Relaxed point defects in Bi2Pb2Te5 (P-3m1)

Each is one defect in a periodic cell, named by the atoms that it adds and removes. Nearby atoms may have rearranged, and its site needn't be the most stable one. Unless it was free, the lattice is the bulk crystal's, which may come from another functional.

One Te vacancy (Bi14Pb14Te34, charge +2), loosely relaxed in r2SCAN+rVV10:
62
Lattice="-8.9513 7.7521 0 -11.1891 -3.876 0 -2.2378 3.876 17.9564" pbc="T T T"
Te -13.393 0.014 0.014
Te -8.94 -0.027 0.015
Te -4.493 0.003 0.023
Te -0.019 0.016 0.018
Te -15.667 3.867 0.028
Te -11.197 3.893 0.018
Te -6.726 3.883 0.05
Pb -9.001 2.506 1.803
Pb -4.388 2.602 1.818
Pb -17.974 2.657 1.813
Pb -6.712 -1.336 1.931
Pb -13.394 2.612 1.929
Pb -11.259 6.487 1.913
Pb -11.199 -1.289 1.954
Te -15.675 1.284 3.933
Te -11.195 1.295 3.898
Te -6.703 1.332 3.91
Te -2.248 1.306 3.884
Te -17.903 5.176 3.906
Te -13.433 5.17 3.914
Te -8.949 5.165 3.93
Bi -8.727 0.138 5.708
Bi -8.966 7.507 5.742
Bi -13.682 0.155 5.759
Bi -11.252 3.819 5.915
Bi -15.703 3.965 5.913
Bi -13.352 7.741 5.904
Bi -6.732 3.881 6.01
Te -13.496 2.587 7.584
Te -8.982 2.566 7.586
Te -4.479 2.596 7.599
Te -11.18 6.421 7.577
Te -15.659 6.517 7.561
Te -6.747 6.487 7.591
Te -11.167 1.246 10.402
Te -15.641 1.288 10.422
Te -6.694 1.29 10.409
Te -17.901 5.194 10.392
Te -13.4 5.166 10.409
Te -8.931 5.164 10.412
Te -11.135 9.062 10.391
Bi -13.41 -0.01 12.087
Bi -15.653 3.866 12.068
Bi -11.172 3.873 12.068
Bi -6.701 3.872 12.071
Bi -17.886 7.741 12.085
Bi -13.415 7.752 12.058
Bi -8.935 7.754 12.068
Te -13.428 2.591 14.116
Te -8.95 2.596 14.116
Te -4.478 2.579 14.113
Te -15.652 6.45 14.12
Te -20.128 6.451 14.114
Te -11.178 6.468 14.102
Te -6.71 6.462 14.104
Pb -11.171 1.27 15.972
Pb -17.895 5.154 16
Pb -13.387 5.176 15.972
Pb -8.952 5.168 15.989
Pb -4.496 5.179 15.962
Pb -15.663 9.043 15.969
Pb -11.178 9.055 15.995

One Te vacancy (Bi14Pb14Te34, charge -2), relaxed in r2SCAN+rVV10:
62
Lattice="-8.9513 7.7521 0 -11.1891 -3.876 0 -2.2378 3.876 17.9564" pbc="T T T"
Pb -11.131 -1.238 1.896
Pb -11.17 6.379 1.92
Pb -6.725 -1.272 1.986
Pb -13.454 2.54 1.997
Pb -4.639 2.574 1.97
Pb -17.859 2.556 2.059
Pb -8.961 2.659 2.076
Te -11.17 1.314 3.803
Te -2.214 1.361 3.826
Te -17.865 5.194 3.804
Te -13.414 5.159 3.816
Te -15.66 1.271 3.864
Te -6.759 1.285 3.859
Te -8.952 5.226 3.871
Bi -4.588 -0.045 5.885
Bi -15.7 3.77 5.925
Bi -11.238 3.845 5.907
Bi -6.786 3.901 5.91
Bi -9.173 -0.192 5.998
Bi -13.143 -0.489 6.098
Bi -9.209 8.406 6.063
Te -13.421 2.508 7.517
Te -9.008 2.52 7.527
Te -4.525 2.531 7.504
Te -15.799 6.434 7.523
Te -11.253 6.514 7.482
Te -6.774 6.5 7.525
Te -15.624 1.29 10.375
Te -11.156 1.265 10.364
Te -6.681 1.299 10.38
Te -17.892 5.185 10.373
Te -13.387 5.187 10.366
Te -8.916 5.183 10.369
Te -11.115 9.07 10.369
Bi -11.168 3.884 12.046
Bi -13.415 -0.009 12.071
Bi -15.629 3.864 12.063
Bi -6.697 3.883 12.057
Bi -17.889 7.75 12.069
Bi -13.406 7.756 12.062
Bi -8.92 7.76 12.087
Te -13.397 2.602 14.059
Te -8.928 2.602 14.061
Te -4.457 2.596 14.065
Te -20.119 6.474 14.073
Te -15.634 6.481 14.058
Te -11.178 6.471 14.077
Te -6.675 6.476 14.052
Pb -13.431 5.138 16.016
Pb -17.893 5.172 16.039
Pb -8.907 5.183 16.015
Pb -15.664 9.043 16.048
Pb -11.187 9.071 16.024
Pb -11.146 1.319 16.067
Pb -4.433 5.165 16.052
Te -13.404 0.014 17.93
Te -15.662 3.881 17.935
Te -11.149 3.921 17.911
Te -6.672 3.904 17.909
Te -17.882 7.766 17.92
Te -13.408 7.765 17.946
Te -8.921 7.781 17.91

One Te vacancy (Bi14Pb14Te34, charge -1, atomic moments summing to 0.6 μB), relaxed in r2SCAN+rVV10:
62
Lattice="-8.9513 7.7521 0 -11.1891 -3.876 0 -2.2378 3.876 17.9564" pbc="T T T"
Te -11.172 3.875 0.005
Pb -11.174 -1.274 1.904
Pb -4.602 2.599 1.92
Pb -11.19 6.4 1.904
Pb -6.734 -1.266 1.968
Pb -17.853 2.57 2.035
Pb -13.446 2.567 1.973
Pb -8.968 2.647 2.049
Te -2.274 1.327 3.803
Te -13.425 5.168 3.835
Te -15.639 1.266 3.876
Te -11.199 1.271 3.851
Te -6.74 1.298 3.862
Te -17.91 5.186 3.863
Te -8.95 5.229 3.895
Bi -4.554 -0.01 5.878
Bi -15.682 3.803 5.892
Bi -11.23 3.858 5.891
Bi -6.739 3.929 5.888
Bi -9.17 8.113 5.895
Bi -13.168 -0.374 5.986
Bi -9.084 -0.065 5.994
Te -13.423 2.473 7.497
Te -8.974 2.583 7.537
Te -4.46 2.577 7.508
Te -15.719 6.452 7.53
Te -11.226 6.506 7.502
Te -6.804 6.534 7.505
Te -15.632 1.292 10.383
Te -11.156 1.264 10.376
Te -6.68 1.299 10.384
Te -17.893 5.183 10.385
Te -13.387 5.169 10.379
Te -8.919 5.185 10.387
Te -11.12 9.064 10.383
Bi -13.411 -0.006 12.076
Bi -15.638 3.862 12.066
Bi -11.165 3.88 12.057
Bi -6.697 3.883 12.062
Bi -17.884 7.752 12.073
Bi -13.406 7.755 12.06
Bi -8.924 7.761 12.097
Te -13.408 2.591 14.08
Te -8.93 2.596 14.087
Te -4.473 2.59 14.075
Te -20.127 6.475 14.087
Te -15.648 6.467 14.08
Te -11.181 6.467 14.087
Te -6.685 6.464 14.081
Pb -13.43 5.145 16.008
Pb -17.903 5.168 16.033
Pb -8.929 5.174 16.016
Pb -15.661 9.036 16.032
Pb -11.194 9.074 16.009
Pb -11.156 1.316 16.065
Pb -4.44 5.165 16.053
Te -15.667 3.886 17.945
Te -11.175 3.906 17.947
Te -6.699 3.886 17.94
Te -22.364 7.753 17.949
Te -17.889 7.756 17.947
Te -8.969 7.775 17.94

One Te vacancy (Bi14Pb14Te34, charge -3, atomic moments summing to 0.6 μB), loosely relaxed in r2SCAN+rVV10:
62
Lattice="-8.9513 7.7521 0 -11.1891 -3.876 0 -2.2378 3.876 17.9564" pbc="T T T"
Pb -6.769 -1.28 1.95
Pb -11.228 -1.258 1.994
Pb -17.9 2.558 2.017
Pb -13.445 2.583 1.988
Pb -9.058 2.606 2.038
Pb -4.492 2.584 2.001
Pb -11.173 6.547 2.017
Te -15.693 1.312 3.804
Te -11.255 1.295 3.832
Te -6.722 1.298 3.785
Te -2.235 1.339 3.834
Te -17.946 5.192 3.813
Te -13.459 5.183 3.797
Te -8.985 5.168 3.793
Bi -4.505 0.149 5.898
Bi -15.589 3.823 5.889
Bi -6.669 3.839 5.883
Bi -11.294 3.866 5.899
Bi -9.084 -0.072 6.019
Bi -8.972 7.892 6.026
Te -13.448 2.538 7.457
Te -9.009 2.614 7.518
Te -4.454 2.648 7.455
Te -6.712 6.438 7.517
Te -15.684 6.477 7.506
Te -11.25 6.495 7.524
Bi -11.211 -1.296 7.891
Te -18.041 5.258 10.195
Te -15.671 1.303 10.323
Te -11.223 1.349 10.338
Te -6.745 1.318 10.344
Te -13.455 5.213 10.333
Te -8.973 5.201 10.345
Te -11.254 9.068 10.344
Bi -13.464 0.021 12.046
Bi -8.999 0.058 12.01
Bi -15.698 3.888 11.979
Bi -11.231 3.94 12.037
Bi -6.737 3.904 12.03
Bi -9.008 7.796 12.026
Bi -13.503 7.753 12.054
Te -13.491 2.619 13.981
Te -8.986 2.61 13.998
Te -4.519 2.612 14.015
Te -20.182 6.492 14.019
Te -15.722 6.47 14.004
Te -11.23 6.49 14.022
Te -6.761 6.503 13.995
Pb -11.219 1.328 16.02
Pb -17.939 5.18 16.015
Pb -13.472 5.194 16.014
Pb -8.967 5.198 16.026
Pb -4.511 5.184 16.007
Pb -15.7 9.051 16.015
Pb -11.208 9.072 16.037
Te -13.479 0.044 17.864
Te -15.704 3.897 17.878
Te -11.218 3.896 17.879
Te -6.75 3.889 17.883
Te -17.949 7.784 17.865
Te -13.466 7.76 17.87
Te -8.969 7.77 17.876

One Bi vacancy (Bi13Pb14Te35, charge -3), relaxed in r2SCAN+rVV10:
62
Lattice="-8.9513 7.7521 0 -11.1891 -3.876 0 -2.2378 3.876 17.9564" pbc="T T T"
Pb -11.195 -1.299 2.005
Pb -4.435 2.517 2.038
Pb -17.917 2.599 2.009
Pb -13.43 2.582 1.962
Pb -8.913 2.647 2.047
Pb -11.181 6.465 2.014
Pb -6.805 -1.296 2.05
Te -15.672 1.299 3.83
Te -11.194 1.293 3.83
Te -6.719 1.288 3.836
Te -2.238 1.287 3.849
Te -13.422 5.165 3.829
Te -8.942 5.183 3.845
Te -17.939 5.168 3.854
Bi -13.324 -0.053 5.942
Bi -9.043 -0.03 5.943
Bi -15.772 3.807 5.933
Bi -11.202 4.011 5.94
Bi -6.71 3.977 5.941
Bi -13.358 7.704 5.936
Te -11.192 -1.331 7.51
Te -13.45 2.602 7.52
Te -8.965 2.624 7.542
Te -4.451 2.557 7.546
Te -15.713 6.448 7.538
Te -11.162 6.506 7.502
Te -6.779 6.473 7.487
Te -15.632 1.289 10.373
Te -11.168 1.31 10.368
Te -6.688 1.295 10.379
Te -17.885 5.166 10.37
Te -13.409 5.165 10.387
Te -8.929 5.176 10.382
Te -11.156 9.04 10.373
Bi -13.429 0.007 12.052
Bi -15.639 3.885 12.065
Bi -11.165 3.861 12.068
Bi -6.693 3.881 12.068
Bi -13.407 7.741 12.067
Bi -17.902 7.751 12.057
Bi -8.938 7.756 12.072
Te -4.477 2.59 14.049
Te -13.419 2.583 14.054
Te -8.941 2.582 14.053
Te -20.132 6.454 14.055
Te -15.663 6.46 14.051
Te -11.184 6.465 14.06
Te -6.711 6.465 14.058
Pb -11.177 1.298 16.046
Pb -17.904 5.173 16.041
Pb -13.421 5.163 16.044
Pb -4.473 5.161 16.034
Pb -11.166 9.031 16.043
Pb -8.932 5.162 16.058
Pb -15.644 9.043 16.058
Te -15.663 3.88 17.919
Te -11.191 3.863 17.907
Te -6.697 3.875 17.916
Te -2.241 3.876 17.916
Te -17.896 7.75 17.923
Te -13.43 7.754 17.924
Te -8.963 7.765 17.908

One Pb vacancy (Bi14Pb13Te35, charge -2), loosely relaxed in r2SCAN+rVV10:
62
Lattice="-8.9513 7.7521 0 -11.1891 -3.876 0 -2.2378 3.876 17.9564" pbc="T T T"
Te -11.193 -3.819 0.008
Te -13.389 -0.018 0.007
Te -9.007 -0.027 0.014
Te -6.714 3.871 0.025
Pb -6.785 -1.298 1.938
Pb -13.401 2.535 1.939
Pb -8.986 2.54 1.942
Pb -17.948 2.638 1.945
Pb -4.426 2.602 1.939
Pb -11.177 6.523 1.945
Te -11.2 1.245 3.841
Te -15.67 1.3 3.844
Te -6.71 1.308 3.835
Te -2.191 1.325 3.841
Te -17.935 5.186 3.848
Te -13.429 5.172 3.827
Te -8.957 5.165 3.84
Bi -4.369 0.045 5.79
Bi -11.233 3.765 5.786
Bi -15.763 3.956 5.807
Bi -13.425 0.027 5.865
Bi -8.943 -0.008 5.851
Bi -6.727 3.883 5.868
Bi -8.995 7.759 5.86
Te -11.198 -1.288 7.542
Te -13.447 2.584 7.529
Te -8.978 2.583 7.53
Te -4.5 2.597 7.539
Te -15.688 6.473 7.522
Te -11.211 6.46 7.53
Te -6.746 6.469 7.535
Te -15.639 1.292 10.408
Te -11.162 1.29 10.404
Te -6.691 1.291 10.396
Te -17.886 5.165 10.404
Te -13.412 5.17 10.401
Te -8.932 5.169 10.413
Te -11.161 9.045 10.404
Bi -13.386 -0.017 12.1
Bi -15.672 3.86 12.09
Bi -11.189 3.896 12.099
Bi -6.695 3.879 12.096
Bi -17.901 7.748 12.089
Bi -13.419 7.749 12.086
Bi -8.941 7.748 12.114
Te -13.432 2.583 14.092
Te -8.945 2.585 14.089
Te -4.47 2.585 14.088
Te -20.144 6.47 14.08
Te -15.66 6.458 14.092
Te -11.192 6.458 14.08
Te -6.711 6.454 14.085
Pb -15.657 9.044 16.019
Pb -11.194 1.303 16.06
Pb -17.821 5.109 16.103
Pb -9.038 5.132 16.111
Pb -13.412 5.16 16.061
Pb -4.469 5.178 16.066
Pb -11.159 9.135 16.117
Te -6.724 3.872 17.954
Te -17.9 7.751 17.953
Te -13.432 7.765 17.954

One interstitial Te atom (Bi14Pb14Te36, charge -2), loosely relaxed in r2SCAN+rVV10:
64
Lattice="-8.9513 7.7521 0 -11.1891 -3.876 0 -2.2378 3.876 17.9564" pbc="T T T"
Pb -9.158 2.723 1.704
Pb -13.326 2.407 1.81
Pb -6.669 -1.209 1.902
Pb -17.846 2.628 1.902
Pb -11.203 6.492 1.888
Pb -11.306 -1.377 2.006
Pb -4.492 2.667 1.953
Te -6.994 1.628 3.359
Te -13.199 4.831 3.494
Te -8.925 5.224 3.724
Te -11.087 1.211 3.796
Te -2.361 1.26 3.841
Te -15.623 1.402 3.773
Te -17.85 5.199 3.77
Te -5.472 -0.444 5.355
Bi -11.083 3.856 5.713
Bi -6.632 3.938 5.744
Bi -8.926 7.834 5.746
Bi -13.367 0.041 5.767
Bi -8.553 -0.032 5.945
Bi -15.501 4.262 5.945
Te -6.684 6.5 7.344
Te -11.225 -1.264 7.435
Te -13.343 2.676 7.432
Te -8.827 2.578 7.453
Te -10.878 6.29 7.508
Te -4.421 2.953 7.576
Bi -13.578 7.648 8.028
Te -16.298 6.123 8.243
Te -11.199 1.246 10.337
Te -15.708 1.344 10.394
Te -6.767 1.291 10.447
Te -13.486 5.086 10.431
Te -8.925 5.123 10.41
Te -11.213 8.962 10.407
Te -18.135 4.986 10.57
Bi -13.481 -0.007 12.026
Bi -11.199 3.819 12.045
Bi -6.746 3.88 12.101
Bi -18.013 7.673 12.105
Bi -13.49 7.698 12.139
Bi -15.757 3.803 12.163
Bi -9.081 7.623 12.183
Te -13.448 2.525 14.018
Te -4.486 2.534 14.002
Te -9.04 2.588 13.997
Te -11.318 6.35 14.112
Te -20.21 6.436 14.054
Te -6.785 6.405 14.117
Te -15.723 6.451 14.075
Pb -15.75 9.099 15.929
Pb -11.192 1.262 16.033
Pb -13.49 5.112 16.012
Pb -4.465 5.092 15.988
Pb -17.94 5.169 16.026
Pb -11.24 9.009 15.982
Pb -9.028 5.141 16.067
Te -13.612 7.822 17.683
Te -15.686 3.727 17.778
Te -11.227 3.823 17.937
Te -6.731 3.901 17.874
Te -17.888 7.768 17.891
Te -8.986 7.78 17.85
Te -11.169 11.595 17.856

One interstitial Te atom (Bi14Pb14Te36, charge -1, atomic moments summing to 0.6 μB), loosely relaxed in r2SCAN+rVV10:
64
Lattice="-8.9513 7.7521 0 -11.1891 -3.876 0 -2.2378 3.876 17.9564" pbc="T T T"
Pb -9.09 2.672 1.71
Pb -13.36 2.508 1.839
Pb -6.673 -1.252 1.872
Pb -17.88 2.629 1.892
Pb -4.482 2.639 1.881
Pb -11.211 6.46 1.883
Pb -11.316 -1.366 1.988
Te -6.895 1.546 3.361
Te -13.281 4.941 3.568
Te -8.938 5.183 3.735
Te -11.083 1.234 3.821
Te -2.371 1.247 3.839
Te -15.654 1.38 3.783
Te -17.868 5.203 3.777
Te -5.72 -0.393 5.602
Bi -13.396 0.023 5.734
Bi -6.687 3.841 5.718
Bi -11.165 3.863 5.718
Bi -8.96 7.814 5.703
Bi -15.639 3.99 5.907
Bi -8.83 -0.047 5.996
Te -6.74 6.407 7.345
Te -13.383 2.628 7.442
Te -11.336 -1.314 7.477
Te -8.913 2.585 7.47
Te -10.871 6.312 7.528
Te -4.423 2.991 7.595
Te -16.274 6.033 8.137
Bi -13.43 7.772 8.126
Te -11.188 1.257 10.337
Te -6.738 1.292 10.422
Te -15.677 1.355 10.406
Te -13.439 5.113 10.424
Te -8.893 5.115 10.402
Te -11.195 9 10.432
Te -18.027 5.042 10.472
Bi -13.457 0.022 12.045
Bi -11.17 3.826 12.032
Bi -15.706 3.827 12.137
Bi -6.718 3.885 12.096
Bi -9.035 7.643 12.138
Bi -17.974 7.701 12.078
Bi -13.476 7.719 12.152
Te -13.42 2.547 14.019
Te -9.005 2.587 13.999
Te -4.468 2.558 14.027
Te -20.171 6.435 14.032
Te -11.247 6.387 14.075
Te -6.756 6.421 14.079
Te -15.7 6.467 14.067
Pb -15.718 9.084 15.935
Pb -11.186 1.261 16.012
Pb -13.451 5.133 16.004
Pb -9 5.145 16.045
Pb -4.46 5.141 15.995
Pb -17.921 5.165 16.008
Pb -11.214 9.032 15.974
Te -13.556 7.813 17.728
Te -15.649 3.796 17.791
Te -13.412 -0.017 17.866
Te -11.215 3.826 17.905
Te -6.712 3.897 17.873
Te -17.887 7.746 17.882
Te -8.964 7.785 17.852

One interstitial Bi atom (Bi15Pb14Te35, charge +5), relaxed in r2SCAN+rVV10:
64
Lattice="-8.9513 7.7521 0 -11.1891 -3.876 0 -2.2378 3.876 17.9564" pbc="T T T"
Te -13.467 -0.032 0.002
Te -4.514 0.013 -0.001
Pb -4.625 2.66 1.734
Pb -13.439 2.578 1.848
Pb -11.149 6.427 1.769
Pb -11.078 -1.251 1.882
Pb -6.736 -1.334 1.862
Pb -17.971 2.698 1.887
Pb -8.993 2.654 1.877
Te -15.706 1.328 3.825
Te -11.205 1.324 3.824
Te -2.284 1.318 3.807
Te -13.42 5.155 3.832
Te -8.93 5.24 3.83
Te -6.737 1.302 3.902
Te -17.908 5.207 3.905
Bi -9.236 7.898 5.615
Bi -4.361 0.038 5.743
Bi -13.563 0.172 5.712
Bi -15.367 3.858 5.701
Bi -9.063 0.119 5.767
Bi -6.7 3.68 5.808
Bi -11.082 3.927 5.842
Te -11.436 -1.149 7.454
Te -4.446 2.517 7.47
Te -13.301 2.629 7.496
Te -8.963 2.606 7.549
Te -15.682 6.507 7.484
Te -11.201 6.508 7.5
Bi -18.008 4.782 8.05
Te -5.916 5.825 8.116
Te -15.654 1.281 10.415
Te -11.149 1.293 10.365
Te -6.708 1.359 10.38
Te -9.007 5.138 10.378
Te -13.445 5.174 10.366
Te -11.176 8.97 10.377
Te -17.93 5.183 10.87
Bi -11.258 3.87 12.02
Bi -13.475 7.772 12.044
Bi -13.198 -0.193 12.089
Bi -8.92 0.296 12.146
Bi -6.795 3.902 12.091
Bi -15.463 3.871 12.229
Bi -9.158 7.554 12.182
Te -4.502 2.608 14.017
Te -13.406 2.523 14.097
Te -8.972 2.658 14.104
Te -11.287 6.427 14.108
Te -20.162 6.464 14.057
Te -15.677 6.462 14.075
Te -6.741 6.481 14.088
Pb -4.524 5.15 15.949
Pb -11.266 9.086 15.923
Pb -11.155 1.291 16.042
Pb -17.836 5.148 16.026
Pb -13.472 5.097 16.011
Pb -8.953 5.27 16.031
Pb -15.646 9.079 15.974
Te -13.454 0.026 17.925
Te -11.186 3.903 17.947
Te -13.44 7.728 17.921
Te -17.89 7.774 17.933
Te -8.998 7.843 17.92

One interstitial Bi atom (Bi15Pb14Te35, charge +3), relaxed in r2SCAN+rVV10:
64
Lattice="-8.9513 7.7521 0 -11.1891 -3.876 0 -2.2378 3.876 17.9564" pbc="T T T"
Te -13.435 -0.007 0.012
Te -20.109 3.875 0.009
Te -11.21 3.881 0.004
Pb -11.203 -1.288 1.901
Pb -6.665 -1.311 1.864
Pb -17.896 2.576 1.908
Pb -9.012 2.558 1.867
Pb -4.506 2.628 1.871
Pb -11.191 6.481 1.89
Pb -13.421 2.59 1.968
Te -6.723 1.283 3.827
Te -2.29 1.326 3.797
Te -8.958 5.132 3.79
Te -17.86 5.195 3.79
Te -13.399 5.192 3.849
Te -15.69 1.294 3.854
Te -11.186 1.265 3.854
Bi -8.957 7.763 5.455
Bi -8.878 0.006 5.829
Bi -13.567 0.056 5.809
Bi -4.555 0.091 5.82
Bi -11.164 3.745 5.81
Bi -6.751 3.786 5.796
Bi -15.568 3.989 5.795
Te -6.692 6.455 7.331
Te -11.229 -1.242 7.372
Te -11.236 6.436 7.358
Te -13.453 2.599 7.514
Te -8.961 2.554 7.531
Te -4.532 2.605 7.545
Te -15.664 6.487 7.548
Bi -8.947 7.745 8.981
Te -15.606 1.271 10.41
Te -11.182 1.321 10.423
Te -6.683 1.28 10.439
Te -13.423 5.142 10.407
Te -8.911 5.112 10.584
Te -17.85 5.192 10.594
Te -11.21 9.049 10.62
Bi -8.975 0.132 12.142
Bi -15.581 3.786 12.134
Bi -6.571 3.819 12.146
Bi -11.263 3.869 12.127
Bi -13.39 0.086 12.16
Bi -13.52 7.642 12.158
Bi -8.945 7.747 12.502
Te -13.415 2.589 14.125
Te -8.953 2.606 14.1
Te -4.453 2.58 14.104
Te -15.691 6.434 14.103
Te -11.229 6.435 14.161
Te -6.661 6.427 14.156
Te -20.131 6.493 14.165
Pb -15.671 9.036 15.987
Pb -11.195 9.051 16.048
Pb -11.126 1.321 16.092
Pb -17.898 5.146 16.063
Pb -4.444 5.126 16.082
Pb -13.474 5.187 16.085
Pb -8.937 5.164 16.055
Te -6.701 3.885 17.939
Te -8.984 7.754 17.944
Te -11.19 3.877 17.954
Te -17.883 7.744 17.95

One interstitial Bi atom (Bi15Pb14Te35, charge +4, atomic moments summing to 0.6 μB), relaxed in r2SCAN+rVV10:
64
Lattice="-8.9513 7.7521 0 -11.1891 -3.876 0 -2.2378 3.876 17.9564" pbc="T T T"
Te -13.447 -0.033 0.016
Pb -4.594 2.628 1.739
Pb -11.191 6.437 1.775
Pb -6.728 -1.342 1.884
Pb -11.098 -1.247 1.871
Pb -13.429 2.601 1.852
Pb -8.991 2.617 1.872
Pb -17.977 2.693 1.875
Te -15.719 1.324 3.792
Te -11.209 1.327 3.826
Te -2.257 1.317 3.813
Te -13.417 5.164 3.834
Te -8.962 5.238 3.826
Te -6.735 1.267 3.855
Te -17.908 5.193 3.903
Bi -9.214 7.856 5.623
Bi -9.052 0.142 5.743
Bi -4.377 0.063 5.739
Bi -13.617 0.171 5.714
Bi -6.77 3.746 5.726
Bi -15.469 3.828 5.72
Bi -11.142 3.928 5.844
Te -11.472 -1.128 7.424
Te -4.51 2.58 7.448
Te -13.356 2.619 7.5
Te -8.973 2.62 7.527
Te -15.646 6.509 7.456
Te -11.217 6.511 7.503
Te -6.123 5.96 7.819
Bi -18.049 4.917 8.125
Te -15.555 1.239 10.442
Te -11.149 1.292 10.392
Te -6.707 1.334 10.388
Te -13.41 5.146 10.387
Te -8.952 5.166 10.391
Te -11.183 8.988 10.398
Te -17.869 5.157 10.96
Bi -11.193 3.873 12.034
Bi -13.3 -0.126 12.09
Bi -6.704 3.908 12.065
Bi -13.475 7.75 12.053
Bi -8.932 0.277 12.181
Bi -15.405 3.748 12.221
Bi -9.152 7.598 12.204
Te -13.357 2.515 14.132
Te -4.481 2.587 14.052
Te -8.936 2.666 14.115
Te -15.66 6.444 14.087
Te -11.277 6.426 14.122
Te -20.123 6.453 14.108
Te -6.72 6.458 14.098
Pb -11.223 9.088 15.941
Pb -11.115 1.266 16.042
Pb -13.48 5.109 16.02
Pb -17.864 5.151 15.993
Pb -4.513 5.152 15.965
Pb -8.951 5.259 16.026
Pb -15.639 9.034 15.964
Te -13.441 0.029 17.928
Te -6.751 3.876 17.943
Te -13.424 7.735 17.926
Te -17.881 7.751 17.943
Te -8.98 7.818 17.942
Te -11.176 3.897 17.954

One interstitial Bi atom (Bi15Pb14Te35, charge +2, atomic moments summing to 0.7 μB), loosely relaxed in r2SCAN+rVV10:
64
Lattice="-8.9513 7.7521 0 -11.1891 -3.876 0 -2.2378 3.876 17.9564" pbc="T T T"
Te -13.429 -0.002 0.001
Te -8.952 -0.001 -0.001
Te -11.187 3.883 0.003
Te -8.951 7.745 0
Pb -11.203 -1.293 1.893
Pb -6.681 -1.312 1.869
Pb -17.919 2.588 1.912
Pb -13.418 2.597 1.934
Pb -8.99 2.58 1.863
Pb -4.489 2.628 1.883
Pb -11.197 6.483 1.904
Te -15.688 1.329 3.813
Te -11.183 1.292 3.817
Te -6.704 1.297 3.796
Te -2.266 1.321 3.809
Te -17.881 5.199 3.805
Te -13.408 5.19 3.839
Te -8.968 5.153 3.808
Bi -8.958 7.795 5.57
Bi -13.544 0.087 5.791
Bi -8.895 0.053 5.813
Bi -4.548 0.085 5.816
Bi -11.169 3.776 5.811
Bi -6.722 3.818 5.785
Bi -15.58 3.986 5.802
Te -11.231 -1.184 7.357
Te -11.275 6.421 7.418
Te -6.663 6.441 7.371
Te -13.448 2.597 7.512
Te -8.945 2.585 7.527
Te -4.51 2.615 7.529
Te -15.678 6.508 7.539
Bi -8.942 7.76 9.013
Te -15.635 1.268 10.427
Te -11.196 1.278 10.423
Te -6.695 1.28 10.441
Te -13.405 5.123 10.415
Te -17.771 5.233 10.531
Te -8.909 5.03 10.601
Te -11.267 9.087 10.579
Bi -8.973 0.103 12.149
Bi -15.582 3.791 12.143
Bi -11.245 3.812 12.143
Bi -13.421 0.059 12.17
Bi -6.594 3.783 12.165
Bi -13.511 7.644 12.152
Bi -8.946 7.707 12.358
Te -4.448 2.544 14.146
Te -8.956 2.582 14.141
Te -15.683 6.438 14.119
Te -11.205 6.428 14.14
Te -6.689 6.433 14.139
Te -20.128 6.468 14.142
Te -13.433 2.575 14.165
Pb -17.896 5.144 16.041
Pb -15.671 9.033 16.025
Pb -11.172 9.034 16.037
Pb -11.144 1.291 16.091
Pb -4.468 5.13 16.067
Pb -13.455 5.187 16.078
Pb -8.94 5.168 16.06
Te -6.71 3.882 17.952
Te -17.902 7.74 17.954
Te -8.951 7.757 17.951

One interstitial Pb atom (Bi14Pb15Te35, charge +4), relaxed in r2SCAN+rVV10:
64
Lattice="-8.9513 7.7521 0 -11.1891 -3.876 0 -2.2378 3.876 17.9564" pbc="T T T"
Te -11.194 -3.85 0.014
Te -13.458 -0.028 0.022
Te -8.929 0.013 0.011
Te -4.469 0.008 0.009
Te -15.643 3.834 0.017
Te -11.179 3.865 0.01
Te -6.742 3.93 0.02
Pb -6.716 -1.375 1.846
Pb -4.537 2.588 1.802
Pb -11.136 -1.232 1.859
Pb -17.993 2.647 1.88
Pb -13.415 2.59 1.863
Pb -8.976 2.563 1.863
Pb -11.181 6.448 1.864
Te -15.717 1.31 3.838
Te -2.223 1.335 3.819
Te -17.902 5.188 3.839
Te -6.718 1.216 3.855
Te -11.205 1.31 3.861
Te -13.408 5.163 3.856
Te -8.955 5.16 3.856
Bi -9.049 0.078 5.723
Bi -4.241 0.073 5.692
Bi -13.657 0.169 5.713
Bi -6.77 3.602 5.716
Bi -15.583 3.896 5.701
Bi -9.009 7.669 5.671
Bi -11.206 3.881 5.886
Te -11.349 -1.252 7.421
Te -6.747 6.339 7.375
Te -15.632 6.511 7.435
Te -13.478 2.613 7.512
Te -8.979 2.555 7.523
Te -4.51 2.568 7.475
Te -11.18 6.487 7.503
Pb -17.966 5.143 8.424
Te -15.591 1.276 10.395
Te -11.174 1.336 10.409
Te -6.71 1.326 10.417
Te -13.386 5.146 10.415
Te -8.938 5.201 10.419
Te -11.177 8.991 10.433
Te -17.801 5.19 11.209
Bi -13.386 -0.075 12.076
Bi -11.161 3.904 12.069
Bi -6.667 3.932 12.058
Bi -13.486 7.741 12.082
Bi -8.976 0.355 12.22
Bi -15.322 3.657 12.241
Bi -9.174 7.625 12.26
Te -4.48 2.592 14.07
Te -15.663 6.447 14.119
Te -6.693 6.439 14.123
Te -20.15 6.479 14.137
Te -13.3 2.509 14.187
Te -8.917 2.706 14.174
Te -11.271 6.437 14.174
Pb -17.898 5.137 15.976
Pb -13.506 5.149 16.035
Pb -4.494 5.145 15.989
Pb -15.627 9.02 15.975
Pb -11.206 9.105 15.978
Pb -11.068 1.252 16.056
Pb -8.926 5.275 16.068
